Relaxed structures from a DFT study of the N vacancy at the threading mixed (a+c) dislocation in GaN (P63mc)

They can include metastable forms and reference structures, such as a clean host or a free molecule. Learned potentials proposed many of the starting structures, and made any amorphous part.

The defect in the dipole's cell (Ga336N335, charge -1), relaxed in r2SCAN:
671
Lattice="19.2073 -19.3712 2.4399 18.9034 19.3712 -3.2153 0 0 10.3674" pbc="T T T"
N 21.73 9.211 -1.763
N 17.023 11.967 -1.803
N 23.362 11.992 -1.776
N 20.21 11.975 -1.722
N 15.643 14.803 -1.707
N 18.802 14.757 -1.602
N 21.961 14.759 -1.605
Ga 28.05 7.447 -1.517
Ga 13.711 10.151 -1.498
Ga 15.31 7.283 -1.354
Ga 26.464 10.162 -1.37
N 20.65 17.535 -1.392
N 17.476 17.56 -1.378
Ga 26.622 4.715 -1.152
Ga 24.922 7.423 -1.208
Ga 16.925 10.099 -1.23
Ga 23.317 10.156 -1.168
Ga 15.425 12.92 -1.228
Ga 24.959 12.916 -1.171
Ga 18.562 7.34 -1.125
Ga 21.768 7.384 -1.083
Ga 20.139 10.125 -1.123
Ga 18.623 12.889 -1.075
Ga 21.806 12.904 -1.06
Ga 23.508 4.65 -0.959
Ga 20.335 4.61 -0.922
Ga 17.239 15.684 -0.923
Ga 20.407 15.67 -0.895
Ga 28.584 2.081 -0.846
Ga 22.284 1.868 -0.668
Ga 25.434 1.927 -0.746
Ga 19.098 18.447 -0.669
Ga 35.327 0.951 -0.6
Ga 32.192 1.234 -0.621
Ga 19.128 1.824 -0.642
Ga 27.284 -0.772 -0.441
N 32.573 4.777 -0.376
N 7.086 4.651 -0.27
Ga 12.847 0.544 -0.126
Ga 34.166 3.765 -0.113
N 10.361 4.586 -0.098
N 8.872 7.412 -0.054
Ga 9.884 0.848 0.04
Ga 3.574 0.921 0.073
Ga 6.738 0.918 0.054
N 10.547 10.228 0.118
N 29.558 4.799 0.25
N 12.129 7.33 0.246
Ga 16.781 -3.799 0.304
Ga 5.451 3.703 0.275
Ga 8.66 3.675 0.343
N 13.732 4.407 0.426
N 27.988 7.472 0.423
Ga 7.219 6.485 0.458
N 13.757 10.151 0.478
Ga 11.931 3.584 0.571
N 15.343 7.271 0.619
N 26.418 10.185 0.574
N 12.205 -4.772 0.725
Ga 31.189 4.07 0.707
Ga 10.433 6.427 0.656
N 24.899 7.42 0.738
N 16.943 10.107 0.736
N 15.428 12.95 0.747
Ga 15.4 -6.59 0.826
N 26.595 4.693 0.79
N 18.577 7.323 0.838
N 20.135 10.13 0.835
N 23.293 10.167 0.782
N 24.912 12.948 0.777
N 10.651 -7.438 0.884
Ga 31.53 -6.116 0.864
N 17.126 4.501 0.929
Ga 29.613 6.6 0.873
N 21.767 7.374 0.871
Ga 12.091 9.214 0.902
N 18.611 12.91 0.885
N 21.776 12.928 0.893
N 20.358 4.58 1.038
N 23.517 4.627 0.992
Ga 13.679 6.294 1.043
N 17.217 15.719 1.042
N 33.489 -1.739 1.07
N 28.639 2.009 1.106
Ga 28.029 9.271 1.057
N 20.37 15.705 1.062
N 7.566 -7.387 1.242
Ga 13.846 -4.061 1.183
N 25.469 1.889 1.212
Ga 15.302 9.155 1.235
Ga 13.763 11.994 1.175
Ga 12.283 -6.585 1.333
N 9.236 -4.665 1.273
N 32.24 1.304 1.319
N 15.999 1.644 1.345
N 19.153 1.782 1.317
N 22.312 1.838 1.289
Ga 26.51 6.531 1.3
Ga 24.893 9.247 1.343
N 19.063 18.489 1.286
Ga 33.267 -3.655 1.42
N 30.291 -0.534 1.363
N 35.356 1.001 1.361
Ga 28.197 3.833 1.376
Ga 16.963 6.392 1.419
Ga 18.533 9.188 1.434
Ga 16.981 11.96 1.416
Ga 10.702 -9.242 1.497
N 6.181 -4.607 1.511
N 27.314 -0.817 1.503
Ga 23.379 6.479 1.511
Ga 21.735 9.22 1.468
Ga 20.19 11.968 1.506
Ga 23.363 11.989 1.459
N 11.202 -1.983 1.565
N 21.052 -0.962 1.622
N 24.2 -0.916 1.558
Ga 15.587 3.518 1.58
Ga 25.132 3.739 1.649
Ga 20.199 6.445 1.552
Ga 18.77 14.736 1.63
Ga 21.939 14.744 1.628
Ga 15.591 14.772 1.554
N 29.332 -3.505 1.744
N 8.066 -1.846 1.695
N 14.753 -1.363 1.696
N 17.884 -1.054 1.704
Ga 18.804 3.651 1.734
Ga 21.994 3.698 1.746
Ga 9.177 -6.504 1.784
N 4.91 -1.829 1.782
Ga 35.14 -0.885 1.799
N 12.827 0.575 1.803
N 34.146 3.848 1.822
Ga 17.456 17.531 1.848
Ga 20.624 17.513 1.837
Ga 10.839 -3.821 1.852
N 22.987 -3.71 1.886
N 26.162 -3.666 1.868
Ga 32.099 -0.642 1.881
Ga 27.13 1.045 1.919
N 19.848 -3.75 1.99
N 3.603 0.944 2.029
N 6.763 0.944 2.009
N 9.898 0.888 1.991
Ga 20.791 0.911 2.046
Ga 23.951 0.952 1.99
Ga 30.34 1.414 1.969
N 23.073 -14.724 2.134
N 24.809 -6.464 2.116
Ga 7.782 -3.706 2.146
Ga 17.657 0.833 2.089
Ga 33.839 1.991 2.136
N 19.9 -14.729 2.202
N 23.269 -9.229 2.242
N 21.614 -6.492 2.157
N 16.759 -3.882 2.24
Ga 28.997 -1.695 2.16
Ga 14.649 0.582 2.244
N 5.477 3.725 2.233
N 21.631 -11.985 2.269
N 24.833 -11.964 2.251
N 20.092 -9.253 2.347
N 26.494 -9.192 2.303
N 28.07 -6.406 2.254
Ga 4.657 -3.689 2.278
Ga 22.69 -1.839 2.326
Ga 25.846 -1.789 2.271
N 8.691 3.707 2.306
N 16.783 -14.669 2.392
N 18.476 -11.977 2.432
N 18.469 -6.542 2.355
Ga 19.536 -1.884 2.41
Ga 12.875 -1.393 2.403
Ga 9.71 -0.997 2.392
N 7.241 6.498 2.419
Ga 16.38 -2.036 2.52
Ga 3.361 -0.921 2.516
Ga 6.531 -0.925 2.467
N 11.961 3.605 2.528
N 31.076 3.771 2.521
Ga 19.609 -18.458 2.555
N 16.94 -9.261 2.613
Ga 21.468 -4.625 2.649
Ga 24.631 -4.582 2.588
Ga 27.914 -4.47 2.583
N 10.47 6.441 2.623
Ga 21.48 -15.685 2.738
Ga 11.563 1.709 2.721
Ga 8.389 1.827 2.737
Ga 5.218 1.856 2.728
N 15.341 -11.941 2.752
Ga 23.238 -7.369 2.808
N 15.341 -6.562 2.764
N 31.429 -6.328 2.834
Ga 18.376 -4.687 2.837
Ga 2.049 1.845 2.756
N 29.551 6.542 2.811
Ga 18.336 -15.689 2.851
Ga 20.065 -12.925 2.944
Ga 23.229 -12.903 2.855
Ga 21.7 -10.154 2.927
Ga 24.883 -10.114 2.898
Ga 20.087 -7.414 2.93
Ga 26.455 -7.305 2.851
Ga 32.68 4.681 2.868
N 12.128 9.207 2.875
Ga 28.098 -10.087 3.034
N 13.793 -9.243 3.008
N 13.727 -3.778 3.001
Ga 7.106 4.627 2.952
N 13.739 6.303 3.022
N 27.979 9.244 2.998
Ga 18.555 -10.17 3.112
Ga 29.704 -7.242 3.142
Ga 10.363 4.545 3.114
N 13.748 12.053 3.141
Ga 16.941 -12.897 3.18
N 12.211 -11.897 3.195
Ga 16.969 -7.445 3.225
N 26.455 6.49 3.243
Ga 8.858 7.402 3.162
N 15.327 9.165 3.206
N 12.22 -6.527 3.273
Ga 15.315 -4.725 3.321
N 28.102 3.745 3.315
N 24.864 9.233 3.289
Ga 10.498 10.226 3.33
Ga 15.418 -10.15 3.444
N 10.645 -9.207 3.438
N 33.301 -3.538 3.375
N 16.987 6.377 3.385
N 18.545 9.189 3.394
N 21.727 9.213 3.421
N 16.988 11.984 3.381
N 23.357 11.994 3.409
N 15.537 3.524 3.522
Ga 29.704 4.742 3.493
N 20.189 6.425 3.508
N 23.345 6.45 3.461
Ga 12.084 7.313 3.455
N 20.197 11.98 3.463
N 15.509 14.83 3.515
Ga 13.836 -12.811 3.593
Ga 31.745 -4.605 3.65
N 25.067 3.688 3.595
N 18.761 14.763 3.588
N 21.947 14.761 3.581
Ga 13.844 -7.449 3.667
N 9.116 -6.462 3.727
N 18.765 3.621 3.693
N 21.944 3.658 3.7
Ga 13.766 4.427 3.66
Ga 28.05 7.446 3.666
Ga 13.696 10.157 3.695
N 10.742 -3.737 3.787
N 35.125 -0.832 3.756
N 32.099 -0.616 3.82
Ga 15.307 7.288 3.831
Ga 26.463 10.161 3.814
N 20.643 17.534 3.793
N 17.46 17.561 3.805
Ga 12.273 -10.112 3.866
N 23.888 0.902 3.946
N 27.07 0.99 3.876
N 30.286 1.327 3.909
Ga 12.355 -4.728 3.971
N 17.608 0.791 4.038
N 20.735 0.863 3.999
Ga 26.623 4.713 4.031
Ga 24.922 7.422 3.975
Ga 16.916 10.108 3.956
Ga 23.315 10.156 4.016
Ga 15.372 12.93 3.967
Ga 24.956 12.916 4.013
Ga 10.718 -7.419 4.129
N 7.715 -3.656 4.091
N 28.948 -1.759 4.138
N 33.84 2.07 4.086
Ga 17.085 4.554 4.143
Ga 18.559 7.344 4.059
Ga 21.767 7.385 4.101
Ga 20.134 10.128 4.062
Ga 18.603 12.892 4.112
Ga 21.798 12.905 4.124
N 4.605 -3.649 4.229
N 25.793 -1.844 4.225
N 14.611 0.553 4.177
Ga 23.51 4.647 4.224
N 22.633 -1.891 4.279
Ga 33.49 -1.749 4.319
N 12.821 -1.321 4.339
Ga 28.591 2.076 4.34
Ga 20.336 4.61 4.262
Ga 17.178 15.688 4.265
Ga 20.385 15.67 4.291
N 19.481 -1.94 4.364
N 6.474 -0.879 4.423
N 9.651 -0.946 4.352
Ga 25.444 1.916 4.436
N 19.638 -18.427 4.511
Ga 7.591 -7.388 4.483
Ga 9.266 -4.691 4.517
N 24.591 -4.628 4.543
N 16.375 -2.115 4.47
N 3.314 -0.88 4.471
Ga 19.131 1.824 4.542
Ga 22.289 1.865 4.516
Ga 19.089 18.444 4.516
N 21.41 -4.67 4.599
N 27.861 -4.562 4.562
Ga 30.298 -0.547 4.613
Ga 35.337 0.959 4.586
Ga 32.193 1.231 4.557
Ga 15.98 1.719 4.567
N 21.5 -15.664 4.692
Ga 6.174 -4.623 4.748
Ga 27.325 -0.805 4.726
N 11.5 1.791 4.678
N 2.003 1.886 4.71
N 5.176 1.896 4.683
N 8.35 1.874 4.694
N 18.345 -15.657 4.801
N 23.238 -12.89 4.809
N 23.208 -7.392 4.764
N 26.444 -7.338 4.818
N 18.294 -4.746 4.781
Ga 11.151 -2.07 4.799
Ga 21.038 -0.926 4.85
Ga 24.194 -0.889 4.79
N 32.574 4.779 4.806
N 20.058 -12.91 4.894
N 21.682 -10.156 4.878
N 24.885 -10.118 4.857
N 20.036 -7.437 4.877
Ga 8.035 -1.879 4.922
Ga 14.728 -1.281 4.934
Ga 17.869 -0.994 4.926
N 7.087 4.651 4.914
N 28.122 -10.096 5.003
Ga 4.883 -1.851 5.011
N 16.914 -12.874 5.122
N 18.518 -10.171 5.057
N 29.743 -7.265 5.128
Ga 22.98 -3.678 5.112
Ga 26.172 -3.636 5.078
Ga 12.848 0.544 5.057
Ga 34.166 3.766 5.07
N 10.361 4.586 5.086
N 8.871 7.412 5.13
N 16.898 -7.477 5.167
Ga 19.843 -3.711 5.223
Ga 29.339 -3.48 5.236
Ga 9.885 0.848 5.224
Ga 6.739 0.918 5.238
Ga 18.09 -17.521 5.268
Ga 24.795 -6.427 5.345
N 15.194 -4.817 5.258
Ga 3.577 0.922 5.258
N 10.54 10.229 5.304
Ga 19.953 -14.763 5.436
Ga 23.11 -14.748 5.362
N 15.363 -10.165 5.385
Ga 21.617 -6.463 5.389
N 29.558 4.803 5.431
N 12.129 7.331 5.43
N 13.773 -12.845 5.533
Ga 21.663 -11.993 5.501
Ga 24.844 -11.968 5.477
Ga 23.277 -9.213 5.471
Ga 26.48 -9.175 5.524
Ga 28.028 -6.358 5.471
N 31.393 -4.401 5.481
Ga 16.783 -3.799 5.487
Ga 5.451 3.703 5.459
Ga 8.66 3.675 5.527
Ga 16.857 -14.722 5.632
Ga 20.12 -9.243 5.583
N 13.768 -7.483 5.607
Ga 18.493 -6.513 5.596
N 13.733 4.408 5.611
Ga 7.219 6.485 5.643
N 27.987 7.474 5.606
Ga 18.529 -11.995 5.67
N 13.747 10.169 5.663
N 12.21 -10.139 5.806
Ga 11.932 3.585 5.755
Ga 10.433 6.429 5.84
N 15.34 7.278 5.802
N 26.417 10.186 5.758
Ga 16.989 -9.272 5.854
N 12.204 -4.772 5.909
Ga 31.19 4.077 5.89
N 24.897 7.422 5.921
N 16.939 10.112 5.919
N 15.414 12.949 5.927
Ga 15.408 -11.978 5.993
Ga 15.4 -6.59 6.01
Ga 31.295 -6.286 6.047
N 26.592 4.698 5.972
N 18.575 7.326 6.021
N 20.132 10.132 6.018
N 23.292 10.168 5.965
N 24.911 12.949 5.961
N 10.651 -7.438 6.068
N 17.124 4.504 6.112
Ga 29.613 6.603 6.057
N 21.765 7.377 6.054
Ga 12.089 9.221 6.087
N 18.602 12.911 6.069
N 21.772 12.929 6.077
N 20.356 4.582 6.221
N 23.513 4.632 6.174
Ga 13.679 6.297 6.227
Ga 28.029 9.273 6.241
N 17.17 15.719 6.218
N 20.353 15.704 6.245
Ga 13.85 -9.274 6.251
N 33.47 -1.715 6.278
N 28.633 2.021 6.289
Ga 13.72 12.047 6.345
Ga 12.28 -11.938 6.438
N 7.563 -7.387 6.426
Ga 13.847 -4.061 6.367
N 25.458 1.901 6.391
Ga 15.294 9.168 6.417
Ga 12.283 -6.585 6.517
N 9.234 -4.665 6.457
N 30.271 -0.519 6.54
N 35.353 1.003 6.547
N 32.231 1.321 6.498
N 15.998 1.645 6.528
N 19.151 1.783 6.5
N 22.308 1.84 6.472
Ga 26.509 6.535 6.483
Ga 24.892 9.249 6.527
N 19.051 18.486 6.47
Ga 33.068 -3.6 6.593
Ga 28.195 3.843 6.559
Ga 16.96 6.396 6.602
Ga 18.529 9.191 6.617
Ga 16.968 11.967 6.598
Ga 23.36 11.991 6.642
Ga 10.702 -9.243 6.68
N 6.175 -4.607 6.696
N 11.201 -1.983 6.749
N 24.191 -0.911 6.741
N 27.284 -0.786 6.665
Ga 20.197 6.447 6.735
Ga 23.376 6.482 6.694
Ga 21.732 9.223 6.652
Ga 20.184 11.972 6.689
Ga 15.499 14.778 6.695
N 21.048 -0.96 6.805
Ga 15.585 3.52 6.762
Ga 25.128 3.747 6.831
Ga 18.739 14.74 6.805
Ga 21.929 14.746 6.809
N 8.064 -1.847 6.879
N 14.752 -1.362 6.88
N 17.882 -1.053 6.887
Ga 18.803 3.653 6.918
Ga 21.991 3.7 6.929
Ga 9.176 -6.504 6.968
Ga 10.837 -3.821 7.036
N 26.117 -3.664 7.03
N 4.907 -1.83 6.966
Ga 35.129 -0.881 6.992
N 12.826 0.575 6.987
N 34.145 3.851 7.005
Ga 17.436 17.525 7.028
Ga 20.615 17.512 7.018
N 22.973 -3.708 7.066
N 29.181 -3.425 7.073
Ga 32.077 -0.612 7.071
Ga 27.113 1.065 7.095
N 18.049 -17.468 7.223
N 19.843 -3.749 7.172
N 3.601 0.943 7.213
N 6.763 0.944 7.193
N 9.898 0.888 7.175
Ga 20.788 0.912 7.229
Ga 23.946 0.957 7.173
Ga 30.335 1.439 7.155
N 23.074 -14.724 7.317
N 21.612 -6.492 7.341
N 24.803 -6.464 7.303
Ga 7.779 -3.706 7.329
Ga 17.656 0.834 7.272
Ga 33.836 1.996 7.319
N 19.902 -14.728 7.386
N 24.832 -11.965 7.435
N 23.268 -9.23 7.426
N 28.059 -6.4 7.435
N 16.757 -3.881 7.423
Ga 25.834 -1.784 7.447
Ga 28.936 -1.607 7.387
Ga 14.648 0.582 7.428
N 5.477 3.725 7.417
N 21.632 -11.985 7.452
N 20.092 -9.253 7.531
N 26.491 -9.194 7.486
N 18.468 -6.542 7.539
Ga 4.649 -3.69 7.462
Ga 22.683 -1.838 7.508
N 8.691 3.707 7.489
N 16.784 -14.669 7.576
N 18.476 -11.977 7.615
Ga 19.533 -1.883 7.593
Ga 12.874 -1.393 7.587
Ga 9.709 -0.997 7.576
N 7.244 6.501 7.604
Ga 19.614 -18.455 7.74
Ga 16.379 -2.035 7.704
Ga 3.357 -0.922 7.701
Ga 6.529 -0.926 7.651
N 11.961 3.605 7.712
N 31.073 3.775 7.702
N 16.94 -9.261 7.796
Ga 21.459 -4.625 7.833
Ga 24.605 -4.581 7.772
Ga 27.81 -4.476 7.801
N 10.471 6.443 7.807
Ga 21.481 -15.685 7.922
N 15.341 -11.941 7.935
N 15.34 -6.562 7.948
Ga 11.562 1.709 7.904
Ga 2.047 1.844 7.94
Ga 8.388 1.827 7.921
Ga 5.218 1.856 7.912
Ga 18.338 -15.686 8.036
Ga 23.229 -12.903 8.039
Ga 23.235 -7.371 7.994
Ga 26.451 -7.309 8.04
N 31.397 -6.285 8.012
Ga 18.373 -4.687 8.021
N 29.551 6.543 7.995
Ga 20.066 -12.924 8.128
Ga 21.7 -10.155 8.111
Ga 24.882 -10.115 8.083
Ga 20.085 -7.415 8.114
Ga 7.107 4.628 8.135
Ga 32.679 4.681 8.053
N 12.133 9.213 8.06
Ga 28.097 -10.086 8.224
N 13.793 -9.242 8.192
N 13.726 -3.777 8.184
N 13.739 6.303 8.206
N 27.98 9.245 8.181
Ga 18.555 -10.17 8.296
Ga 10.364 4.547 8.297
Ga 8.863 7.41 8.345
N 13.821 12.025 8.32
Ga 16.941 -12.897 8.363
N 12.212 -11.896 8.379
Ga 16.969 -7.445 8.409
Ga 29.706 -7.232 8.359
N 26.454 6.492 8.427
N 15.338 9.153 8.388
N 12.22 -6.526 8.456
Ga 15.314 -4.724 8.505
N 28.1 3.752 8.497
N 24.865 9.233 8.473
Ga 10.517 10.263 8.51
Ga 15.418 -10.149 8.628
N 10.645 -9.206 8.622
N 33.101 -3.604 8.589
N 16.99 6.373 8.568
N 23.345 6.452 8.644
Ga 12.084 7.317 8.638
N 18.552 9.182 8.577
N 15.535 3.524 8.706
Ga 29.703 4.744 8.679
N 20.19 6.423 8.691
Ga 13.837 -12.809 8.777
N 25.063 3.696 8.778
Ga 13.764 4.426 8.843
Ga 13.844 -7.448 8.851
N 9.115 -6.461 8.911
N 35.099 -0.845 8.943
N 18.764 3.621 8.876
N 21.942 3.659 8.883
Ga 12.273 -10.111 9.05
Ga 31.319 -4.464 9.005
N 10.74 -3.737 8.971
N 32.08 -0.603 9.006
N 23.881 0.908 9.129
N 27.051 1.012 9.056
N 30.286 1.349 9.097
Ga 12.354 -4.727 9.155
N 17.606 0.791 9.222
N 20.732 0.864 9.183
Ga 10.718 -7.418 9.312
N 7.713 -3.656 9.275
N 28.878 -1.656 9.329
N 33.838 2.072 9.269
Ga 17.085 4.552 9.326
N 4.599 -3.649 9.412
N 25.771 -1.833 9.406
N 14.61 0.553 9.361
N 19.476 -1.939 9.548
N 22.621 -1.889 9.462
Ga 33.443 -1.782 9.478
N 12.819 -1.321 9.522
N 9.65 -0.946 9.536
N 6.472 -0.879 9.607
N 19.634 -18.429 9.696
Ga 7.59 -7.387 9.667
Ga 9.264 -4.691 9.701
N 24.562 -4.624 9.729
N 16.373 -2.115 9.654
N 3.308 -0.881 9.655
N 21.4 -4.671 9.784
N 27.747 -4.558 9.754
Ga 30.284 -0.529 9.805
Ga 15.978 1.719 9.751
N 21.499 -15.664 9.876
N 23.207 -7.393 9.948
Ga 6.17 -4.622 9.931
N 11.499 1.791 9.862
N 2 1.885 9.893
N 5.174 1.895 9.867
N 8.349 1.874 9.877
N 18.345 -15.657 9.986
N 23.239 -12.89 9.993
N 24.887 -10.118 10.041
N 26.446 -7.338 10.004
N 18.29 -4.747 9.965
Ga 11.15 -2.07 9.982
Ga 21.031 -0.924 10.034
Ga 24.179 -0.884 9.971
N 20.059 -12.91 10.078
N 21.683 -10.156 10.062
N 20.035 -7.438 10.061
Ga 8.034 -1.879 10.105
Ga 14.726 -1.281 10.118
Ga 17.866 -0.993 10.11
N 18.518 -10.171 10.24
N 28.131 -10.085 10.191
Ga 29.326 -3.478 10.173
Ga 4.879 -1.851 10.194
N 16.914 -12.873 10.305
N 29.768 -7.222 10.325
Ga 22.965 -3.676 10.299
Ga 26.133 -3.625 10.278
N 16.897 -7.477 10.351
N 15.193 -4.817 10.442
Ga 19.836 -3.711 10.407
Ga 18.088 -17.521 10.453
Ga 23.11 -14.749 10.546
Ga 24.796 -6.425 10.524
Ga 19.953 -14.764 10.62
N 15.362 -10.165 10.569
Ga 21.616 -6.464 10.572
N 13.772 -12.844 10.717
Ga 21.663 -11.993 10.685
Ga 24.845 -11.967 10.66
Ga 23.278 -9.213 10.655
Ga 26.484 -9.171 10.708
Ga 28.038 -6.339 10.65
Ga 16.857 -14.721 10.816
Ga 20.121 -9.243 10.767
N 13.768 -7.483 10.791
Ga 18.492 -6.513 10.779
Ga 18.529 -11.995 10.854
N 12.21 -10.139 10.989
Ga 16.989 -9.272 11.038
Ga 15.408 -11.978 11.177
Ga 13.851 -9.274 11.435
Ga 12.28 -11.937 11.622
N 18.042 -17.472 12.407
